Relaxed point defects in YMn7O12 (Im-3)

Each is one defect in a periodic cell, named by the atoms that it adds and removes. Nearby atoms may have rearranged, and its site needn't be the most stable one. Unless it was free, the lattice is the bulk crystal's, which may come from another functional.

One interstitial O atom (Mn21O37Y3, net moment 84 μB), relaxed in r2SCAN with the lattice free:
61
Lattice="-0.0038 -7.38 0.0504 11.1873 -3.6585 -3.6874 -22.3515 14.6447 14.8083" pbc="T T T"
O 8.783 -3.669 -2.386
O 7.436 -6.063 -2.267
O 7.374 -8.624 -2.218
Mn 5.601 -5.549 -1.822
O 5.141 -7.393 -1.262
O 1.376 -5.01 -0.079
Mn 3.741 -3.706 0.033
O 1.291 -2.227 0.013
Mn 3.721 -0.032 0
O 2.274 -0.018 1.294
O -0.151 1.45 1.657
Mn -2.018 -5.5 1.76
Mn 1.921 -5.509 1.861
Mn -1.887 -1.826 1.879
Mn 1.866 -1.827 1.909
O -0.006 -1.212 2.326
O -1.508 -3.676 2.433
O 1.455 -3.642 2.431
O 0.132 1.476 3.06
Mn -0.015 -3.721 3.72
O -4.986 -1.502 3.714
O -2.406 -1.44 3.728
Mn -3.726 -0.03 3.711
O -5.059 1.371 3.698
O -2.488 1.427 3.731
Y -3.701 3.606 3.72
O -6.004 3.638 4.962
O -7.377 -1.321 5.183
O -7.465 1.25 5.155
Mn -5.577 -1.912 5.572
Mn -5.615 1.782 5.563
O -3.781 2.348 5.953
O -3.751 4.906 5.952
O -5.191 -0.078 6.151
O -6.166 2.162 7.43
O -6.074 5.017 7.412
Y -7.42 7.261 7.399
O -8.753 2.224 7.467
Mn -7.416 3.632 7.473
O -8.598 5.118 7.498
Mn -11.214 3.49 7.633
O -12.674 7.268 8.645
O -9.706 7.276 8.648
O -11.175 2.165 8.947
O -11.186 4.731 9.078
Mn -13.084 5.442 9.268
Mn -9.276 5.461 9.29
Mn -13.085 9.11 9.264
Mn -9.272 9.095 9.254
O -13.498 3.593 9.866
O -12.605 6.012 11.025
Y -11.102 10.817 11.035
Mn -14.979 7.288 11.103
Mn -11.176 7.321 11.115
Mn -14.948 10.914 11.091
O -12.445 8.79 11.166
O -16.406 10.948 12.366
Mn -16.8 12.786 12.95
O -18.576 9.651 13.41
O -18.639 12.213 13.374
O -20.085 7.235 13.573

One O vacancy (Mn28O47Y4, net moment 112 μB), relaxed in r2SCAN:
79
Lattice="7.4034 7.4034 0 0 -7.4034 7.4034 7.4034 0 -7.4034" pbc="T T T"
O 11.194 2.453 -5.943
O 11.119 5.004 -5.95
Mn 12.982 5.59 -5.565
Mn 9.226 1.833 -5.538
O 7.403 -1.093 -5.316
O 8.822 3.638 -5.003
O 13.398 3.713 -4.983
Mn 7.403 0.084 -3.717
O 9.759 1.404 -3.726
O 12.361 1.45 -3.728
Mn 7.403 3.583 -3.716
Y 11.15 3.72 -3.738
O 12.421 5.943 -3.706
O 9.834 5.953 -3.722
O 8.854 3.686 -2.434
O 13.342 3.676 -2.409
O 7.403 -1.324 -2.152
O 7.403 1.328 -2.159
Mn 9.271 5.537 -1.879
Mn 5.569 -1.87 -1.835
Mn 9.237 -1.87 -1.835
Mn 12.938 1.839 -1.84
Mn 5.562 1.858 -1.837
Mn 9.245 1.858 -1.837
O 11.123 4.972 -1.465
O 11.085 2.387 -1.408
O 2.255 -0.007 -1.288
O 5.164 -0.004 -1.282
O 9.643 -0.004 -1.282
O 12.552 -0.007 -1.288
O 6.108 -2.281 0.032
O 8.699 -2.281 0.032
Y 7.403 -0.03 -0.047
Mn 3.718 0.061 -0.004
Mn 11.089 0.061 -0.004
O 6.116 2.281 0.031
O 8.691 2.281 0.031
Mn 3.751 3.713 0.01
Mn 7.403 3.713 0.013
Mn 11.056 3.713 0.01
O 6.103 5.146 -0.022
O 8.703 5.146 -0.022
O 6.136 -5.185 0.063
O 8.67 -5.185 0.063
Mn 7.403 -3.728 0.107
O 5.157 0.042 1.285
O 9.649 0.042 1.285
O 2.292 0.053 1.301
O 12.514 0.053 1.301
O 3.613 -4.95 1.46
O 3.688 -2.399 1.454
Mn 5.554 -1.852 1.85
Mn 9.253 -1.852 1.85
Mn 1.825 -1.813 1.839
Mn 5.58 -5.57 1.866
Mn 5.571 1.869 1.854
Mn 9.236 1.869 1.854
O 7.403 -1.279 2.259
O 7.403 1.31 2.288
O 5.985 -3.765 2.4
O 1.408 -3.691 2.42
Mn 3.672 -0.009 3.648
Mn 11.135 -0.009 3.648
O 2.446 -5.953 3.676
O 5.048 -6 3.678
Y 3.657 -3.684 3.666
O 2.386 -1.46 3.698
O 4.973 -1.45 3.682
Mn 7.403 -0.002 3.701
Mn 7.403 3.635 3.733
O 1.464 -3.727 4.995
O 5.953 -3.717 4.969
O 7.403 1.297 5.133
O 7.403 -1.276 5.154
Mn 5.535 -1.866 5.524
Mn 1.868 -5.564 5.563
O 3.684 -2.432 5.938
O 3.721 -5.017 5.995
Y 7.403 -0.063 7.274
